Relaxed structures: Pm-3m KZnF3(100) on I4/mmm La2O2Te(102)

4 cells of KZnF3(100) on 1 of La2O2Te(102), with [010] along [010]; the film is strained by +1.9% and −4.3% in the plane and +1.3% along its normal. The learned potential PET-MAD placed the film on the substrate, for up to three pairs of terminations. DFT then relaxed up to 6 Å on each side of the interface, with the rest of the substrate held and the rest of the film rigid, and the same atoms of each slab alone.

The interface (60 F, 20 K, 22 La, 22 O, 11 Te and 20 Zn atoms), relaxed in r2SCAN+rVV10:
155
Lattice="4.113 0 0 0 15.4434 0 0 0 51.84" pbc="T T F"
La 2.054 13.472 6.712
O 4.111 14.414 7.094
Te 0 10.816 7.163
O 0.002 6.955 7.29
La 2.054 7.932 7.812
La 4.112 4.862 8.391
Te 2.05 2.111 8.893
O 2.056 5.897 8.95
O 2.056 13.667 8.928
La 4.112 14.738 9.469
La 2.055 11.543 10.05
Te 4.112 8.727 10.636
O 0.001 4.895 10.691
O 4.112 12.62 10.651
La 2.055 5.892 11.351
La 4.111 2.753 11.752
O 2.057 3.807 12.389
O 2.057 11.529 12.389
Te 2.057 15.39 12.389
La 0 12.54 13.026
La 2.057 9.422 13.492
O 0 2.712 14.129
Te 0 6.572 14.129
O 0 10.433 14.129
La 2.057 3.723 14.766
La 0 0.605 15.233
O 2.057 1.616 15.87
O 2.057 9.338 15.87
Te 2.057 13.199 15.87
La 0 10.35 16.506
La 2.057 7.231 16.974
O 0 0.521 17.61
Te 0 4.382 17.61
O 0 8.242 17.61
La 2.057 1.532 18.247
La 0 13.857 18.714
O 2.057 7.147 19.351
Te 2.057 11.008 19.351
O 2.057 14.869 19.351
La 0 8.211 20.004
La 2.057 5.087 20.458
Te 0 2.267 21.079
O 0.001 6.081 21.115
O 0.002 13.731 21.109
La 2.058 14.796 21.653
La 0.003 11.669 22.468
O 2.058 5.057 22.911
Te 2.058 8.82 22.902
O 2.059 12.773 22.941
La 0.001 6.122 23.464
La 2.059 3.004 23.989
Te 0.004 0.277 24.24
O 0.003 3.896 24.595
O 0.004 12.055 24.861
La 2.061 13.277 25.202
F 0.009 6.072 26.06
F 2.062 3.937 26.549
Zn 0.006 4.028 26.585
Zn 0.006 11.487 26.76
Zn 0.007 0.174 26.865
Zn 0.011 7.744 26.942
F 2.067 7.687 27.017
F 0.009 9.612 27.002
F 2.063 11.647 27.008
F 0.007 13.557 27.018
F 2.063 15.295 26.978
F 0.006 2.111 27.133
F 0.008 4.251 28.669
K 2.063 2.062 28.804
F 0.008 0.071 28.892
K 2.066 5.869 28.901
F 0.01 7.624 28.915
K 2.066 9.691 28.89
F 0.007 11.596 28.859
K 2.063 13.572 29.001
F 0.009 2.059 30.784
F 2.066 3.943 30.812
Zn 0.009 3.967 30.821
Zn 0.009 0.107 30.892
F 2.066 0.123 30.927
Zn 0.01 7.794 30.921
F 2.067 7.794 30.909
F 0.009 9.72 30.883
Zn 0.009 11.657 30.877
F 2.066 11.655 30.919
F 0.009 13.6 30.911
F 0.009 5.862 30.983
F 0.011 0.093 32.917
K 2.068 2.023 32.917
F 0.011 3.954 32.917
K 2.068 5.884 32.917
F 0.011 7.815 32.917
K 2.068 9.745 32.917
F 0.011 11.675 32.917
K 2.068 13.606 32.917
Zn 0.011 0.093 34.96
F 2.068 0.093 34.96
F 0.011 2.023 34.96
Zn 0.011 3.954 34.96
F 2.068 3.954 34.96
F 0.011 5.884 34.96
Zn 0.011 7.815 34.96
F 2.068 7.815 34.96
F 0.011 9.745 34.96
Zn 0.011 11.675 34.96
F 2.068 11.675 34.96
F 0.011 13.606 34.96
F 0.011 0.093 37.003
K 2.068 2.023 37.003
F 0.011 3.954 37.003
K 2.068 5.884 37.003
F 0.011 7.815 37.003
K 2.068 9.745 37.003
F 0.011 11.675 37.003
K 2.068 13.606 37.003
Zn 0.011 0.093 39.046
F 2.068 0.093 39.046
F 0.011 2.023 39.046
Zn 0.011 3.954 39.046
F 2.068 3.954 39.046
F 0.011 5.884 39.046
Zn 0.011 7.815 39.046
F 2.068 7.815 39.046
F 0.011 9.745 39.046
Zn 0.011 11.675 39.046
F 2.068 11.675 39.046
F 0.011 13.606 39.046
F 0.01 0.092 41.083
K 2.066 2.02 41.053
F 0.01 3.953 41.083
K 2.066 5.88 41.053
F 0.01 7.814 41.083
K 2.066 9.741 41.053
F 0.01 11.675 41.083
K 2.066 13.602 41.053
Zn 0.007 0.093 43.137
F 2.064 0.092 43.096
F 0.005 2.023 43.086
Zn 0.007 3.954 43.137
F 2.064 3.953 43.096
F 0.005 5.884 43.086
Zn 0.007 7.815 43.137
F 2.064 7.813 43.096
F 0.005 9.745 43.086
Zn 0.007 11.676 43.137
F 2.064 11.674 43.096
F 0.005 13.606 43.086
K 2.065 2.023 44.999
K 2.065 5.884 44.999
K 2.065 9.745 44.999
K 2.065 13.605 44.999
F 0.006 0.092 45.149
F 0.006 3.953 45.149
F 0.006 7.814 45.149
F 0.006 11.675 45.149

The strained slab of Pm-3m KZnF3(100) alone (60 F, 20 K and 20 Zn atoms), relaxed in r2SCAN+rVV10:
100
Lattice="4.113 0 0 0 15.4434 0 0 0 32" pbc="T T F"
F 0.017 2.071 6.742
F 0.017 5.932 6.74
F 0.016 9.793 6.741
F 0.016 13.653 6.74
Zn 0.017 0.14 6.952
F 2.074 0.141 6.965
Zn 0.017 4.001 6.952
F 2.074 4.002 6.964
Zn 0.017 7.862 6.952
F 2.073 7.862 6.964
Zn 0.017 11.723 6.952
F 2.073 11.723 6.965
F 0.018 0.14 8.945
K 2.076 2.071 8.894
F 0.018 4.001 8.944
K 2.075 5.931 8.894
F 0.018 7.861 8.945
K 2.075 9.792 8.895
F 0.017 11.723 8.944
K 2.075 13.653 8.895
Zn 0.018 0.139 10.984
F 2.074 0.139 10.975
F 0.017 2.069 10.966
Zn 0.019 4 10.984
F 2.075 4 10.975
F 0.018 5.93 10.966
Zn 0.019 7.861 10.984
F 2.075 7.861 10.975
F 0.017 9.791 10.965
Zn 0.018 11.722 10.984
F 2.074 11.722 10.975
F 0.016 13.652 10.966
F 0.02 0.138 13.011
K 2.077 2.068 13.011
F 0.02 3.999 13.011
K 2.077 5.929 13.011
F 0.02 7.86 13.011
K 2.077 9.79 13.011
F 0.02 11.72 13.011
K 2.077 13.651 13.011
Zn 0.02 0.138 15.054
F 2.077 0.138 15.054
F 0.02 2.068 15.054
Zn 0.02 3.999 15.054
F 2.077 3.999 15.054
F 0.02 5.929 15.054
Zn 0.02 7.86 15.054
F 2.077 7.86 15.054
F 0.02 9.79 15.054
Zn 0.02 11.72 15.054
F 2.077 11.72 15.054
F 0.02 13.651 15.054
F 0.02 0.138 17.097
K 2.077 2.068 17.097
F 0.02 3.999 17.097
K 2.077 5.929 17.097
F 0.02 7.86 17.097
K 2.077 9.79 17.097
F 0.02 11.72 17.097
K 2.077 13.651 17.097
Zn 0.02 0.138 19.14
F 2.077 0.138 19.14
F 0.02 2.068 19.14
Zn 0.02 3.999 19.14
F 2.077 3.999 19.14
F 0.02 5.929 19.14
Zn 0.02 7.86 19.14
F 2.077 7.86 19.14
F 0.02 9.79 19.14
Zn 0.02 11.72 19.14
F 2.077 11.72 19.14
F 0.02 13.651 19.14
K 2.075 2.065 21.147
K 2.075 5.926 21.147
K 2.075 9.786 21.147
K 2.075 13.647 21.147
F 0.019 0.137 21.176
F 0.019 3.998 21.176
F 0.019 7.859 21.176
F 0.019 11.72 21.176
Zn 0.016 0.138 23.23
F 2.074 0.137 23.189
F 0.014 2.068 23.179
Zn 0.016 3.999 23.23
F 2.074 3.998 23.189
F 0.014 5.929 23.179
Zn 0.016 7.86 23.23
F 2.074 7.858 23.189
F 0.014 9.79 23.179
Zn 0.016 11.721 23.23
F 2.074 11.719 23.189
F 0.014 13.651 23.179
K 2.074 2.068 25.093
K 2.074 5.929 25.093
K 2.074 9.79 25.093
K 2.074 13.65 25.093
F 0.016 0.137 25.243
F 0.016 3.998 25.243
F 0.016 7.859 25.243
F 0.016 11.72 25.243

The interface (60 F, 20 K, 22 La, 22 O, 11 Te and 20 Zn atoms), relaxed in r2SCAN+rVV10:
155
Lattice="4.113 0 0 0 15.4434 0 0 0 51.84" pbc="T T F"
La 2.054 13.472 6.509
O 4.111 14.414 6.892
Te 0 10.816 6.961
O 0.002 6.955 7.088
La 2.054 7.932 7.609
La 4.112 4.862 8.188
Te 2.05 2.111 8.691
O 2.056 5.897 8.747
O 2.056 13.667 8.725
La 4.112 14.738 9.267
La 2.055 11.543 9.847
Te 4.112 8.727 10.434
O 4.112 12.62 10.448
O 0.001 4.895 10.488
La 2.055 5.892 11.149
La 4.111 2.753 11.55
O 2.057 3.807 12.186
O 2.057 11.529 12.186
Te 2.057 15.39 12.186
La 0 12.54 12.823
La 2.057 9.422 13.29
O 0 2.712 13.927
Te 0 6.572 13.927
O 0 10.433 13.927
La 2.057 3.723 14.563
La 0 0.605 15.03
O 2.057 1.616 15.667
O 2.057 9.338 15.667
Te 2.057 13.199 15.667
La 0 10.35 16.304
La 2.057 7.231 16.771
O 0 0.521 17.408
Te 0 4.382 17.408
O 0 8.242 17.408
La 2.057 1.532 18.044
La 0 13.857 18.511
O 2.057 7.147 19.148
Te 2.057 11.008 19.148
O 2.057 14.869 19.148
La 4.112 8.191 19.782
La 2.056 5.031 20.239
Te 0 2.284 20.901
O 0 6.063 20.884
O 0.001 13.755 20.866
La 2.056 14.844 21.48
La 0.001 11.669 22.086
O 2.057 12.708 22.588
O 2.057 5.035 22.677
Te 2.056 8.816 22.781
La 0 6.091 23.18
La 2.057 3.053 23.955
Te 0 0.131 24.123
O 0.001 4.074 24.443
O 0.001 11.963 24.51
La 2.057 12.918 24.86
K 4.112 9.175 26.353
F 2.058 3.031 26.731
F 2.062 6.824 26.669
K 0.004 5.025 26.938
F 2.059 11.22 26.879
F 2.058 14.369 27.04
K 0.003 1.181 27.137
K 0.002 12.761 27.446
F 2.059 8.922 28.503
Zn 2.06 6.997 28.667
Zn 2.06 3.129 28.828
F 0.003 6.995 28.817
F 2.059 1.185 28.874
F 0.003 3.131 28.896
F 2.059 5.048 28.873
Zn 2.059 10.784 28.911
F 0.003 10.762 28.968
Zn 2.059 14.685 29.006
F 0.003 14.727 29.075
F 2.059 12.726 29.219
F 2.06 3.112 30.901
K 0.005 5.099 30.89
F 2.06 7.021 30.86
K 0.004 8.823 30.901
F 2.06 10.69 30.936
K 0.004 1.235 30.988
K 0.005 12.722 31.044
F 2.06 14.764 30.979
F 2.061 1.177 32.961
F 0.004 3.108 32.961
Zn 2.061 3.108 32.961
F 2.061 5.038 32.961
F 0.004 6.969 32.961
Zn 2.061 6.969 32.961
F 2.061 8.899 32.961
F 0.004 10.829 32.961
Zn 2.061 10.829 32.961
F 2.061 12.76 32.961
F 0.004 14.69 32.961
Zn 2.061 14.69 32.961
K 0.004 1.177 35.004
F 2.061 3.108 35.004
K 0.004 5.038 35.004
F 2.061 6.969 35.004
K 0.004 8.899 35.004
F 2.061 10.829 35.004
K 0.004 12.76 35.004
F 2.061 14.69 35.004
F 2.061 1.177 37.047
F 0.004 3.108 37.047
Zn 2.061 3.108 37.047
F 2.061 5.038 37.047
F 0.004 6.969 37.047
Zn 2.061 6.969 37.047
F 2.061 8.899 37.047
F 0.004 10.829 37.047
Zn 2.061 10.829 37.047
F 2.061 12.76 37.047
F 0.004 14.69 37.047
Zn 2.061 14.69 37.047
K 0.004 1.177 39.09
F 2.061 3.108 39.09
K 0.004 5.038 39.09
F 2.061 6.969 39.09
K 0.004 8.899 39.09
F 2.061 10.829 39.09
K 0.004 12.76 39.09
F 2.061 14.69 39.09
F 2.058 1.179 41.127
F 0.002 3.108 41.123
Zn 2.058 3.11 41.12
F 2.058 5.04 41.127
F 0.002 6.969 41.123
Zn 2.058 6.971 41.12
F 2.058 8.901 41.127
F 0.002 10.83 41.123
Zn 2.058 10.832 41.12
F 2.058 12.762 41.127
F 0.002 14.691 41.123
Zn 2.058 14.692 41.12
K 4.113 1.177 43.209
F 2.057 3.108 43.156
K 4.113 5.038 43.209
F 2.057 6.968 43.156
K 4.113 8.899 43.209
F 2.057 10.829 43.156
K 4.113 12.759 43.209
F 2.057 14.69 43.156
F 4.112 3.109 45.139
F 4.112 6.97 45.139
F 4.112 10.831 45.139
F 4.112 14.692 45.139
Zn 2.055 3.111 45.155
Zn 2.055 6.971 45.155
Zn 2.055 10.832 45.155
Zn 2.055 14.693 45.155
F 2.054 1.179 45.345
F 2.054 5.04 45.345
F 2.054 8.901 45.345
F 2.054 12.762 45.345

The strained slab of Pm-3m KZnF3(100) alone (60 F, 20 K and 20 Zn atoms), relaxed in r2SCAN+rVV10:
100
Lattice="4.113 0 0 0 15.4434 0 0 0 32" pbc="T T F"
F 2.059 3.114 6.758
F 2.059 6.975 6.758
F 2.059 10.836 6.758
F 2.059 14.697 6.758
K 0.003 1.183 6.908
K 0.003 5.044 6.908
K 0.003 8.905 6.908
K 0.003 12.766 6.908
F 2.059 1.184 8.818
F 0.003 3.113 8.808
Zn 2.059 3.115 8.77
F 2.059 5.045 8.818
F 0.003 6.974 8.808
Zn 2.059 6.975 8.77
F 2.059 8.905 8.818
F 0.003 10.835 8.808
Zn 2.059 10.836 8.77
F 2.059 12.766 8.818
F 0.003 14.695 8.808
Zn 2.059 14.697 8.77
F 2.062 3.113 10.823
F 2.062 6.974 10.823
F 2.062 10.835 10.823
F 2.062 14.696 10.823
K 0.006 1.183 10.851
K 0.006 5.043 10.851
K 0.006 8.904 10.851
K 0.006 12.765 10.851
F 2.062 1.184 12.859
F 0.006 3.115 12.859
Zn 2.062 3.115 12.859
F 2.062 5.045 12.859
F 0.006 6.975 12.859
Zn 2.062 6.975 12.859
F 2.062 8.906 12.859
F 0.006 10.836 12.859
Zn 2.062 10.836 12.859
F 2.062 12.767 12.859
F 0.006 14.697 12.859
Zn 2.062 14.697 12.859
K 0.006 1.184 14.902
F 2.062 3.115 14.902
K 0.006 5.045 14.902
F 2.062 6.975 14.902
K 0.006 8.906 14.902
F 2.062 10.836 14.902
K 0.006 12.767 14.902
F 2.062 14.697 14.902
F 2.062 1.184 16.945
F 0.006 3.115 16.945
Zn 2.062 3.115 16.945
F 2.062 5.045 16.945
F 0.006 6.975 16.945
Zn 2.062 6.975 16.945
F 2.062 8.906 16.945
F 0.006 10.836 16.945
Zn 2.062 10.836 16.945
F 2.062 12.767 16.945
F 0.006 14.697 16.945
Zn 2.062 14.697 16.945
K 0.006 1.184 18.988
F 2.062 3.115 18.988
K 0.006 5.045 18.988
F 2.062 6.975 18.988
K 0.006 8.906 18.988
F 2.062 10.836 18.988
K 0.006 12.767 18.988
F 2.062 14.697 18.988
F 2.06 1.186 21.024
F 0.004 3.115 21.021
Zn 2.06 3.116 21.018
F 2.06 5.047 21.024
F 0.004 6.976 21.021
Zn 2.06 6.977 21.018
F 2.06 8.908 21.024
F 0.004 10.837 21.021
Zn 2.06 10.838 21.018
F 2.06 12.768 21.024
F 0.004 14.697 21.021
Zn 2.06 14.699 21.018
K 0.001 1.183 23.107
F 2.059 3.114 23.054
K 0.001 5.044 23.107
F 2.059 6.975 23.054
K 0.001 8.905 23.107
F 2.059 10.836 23.054
K 0.001 12.766 23.107
F 2.059 14.697 23.054
F 0.001 3.116 25.037
F 0.001 6.977 25.037
F 0.001 10.838 25.037
F 0.001 14.698 25.037
Zn 2.057 3.117 25.053
Zn 2.057 6.978 25.053
Zn 2.057 10.839 25.053
Zn 2.057 14.7 25.053
F 2.056 1.186 25.242
F 2.056 5.047 25.242
F 2.056 8.908 25.242
F 2.056 12.768 25.242
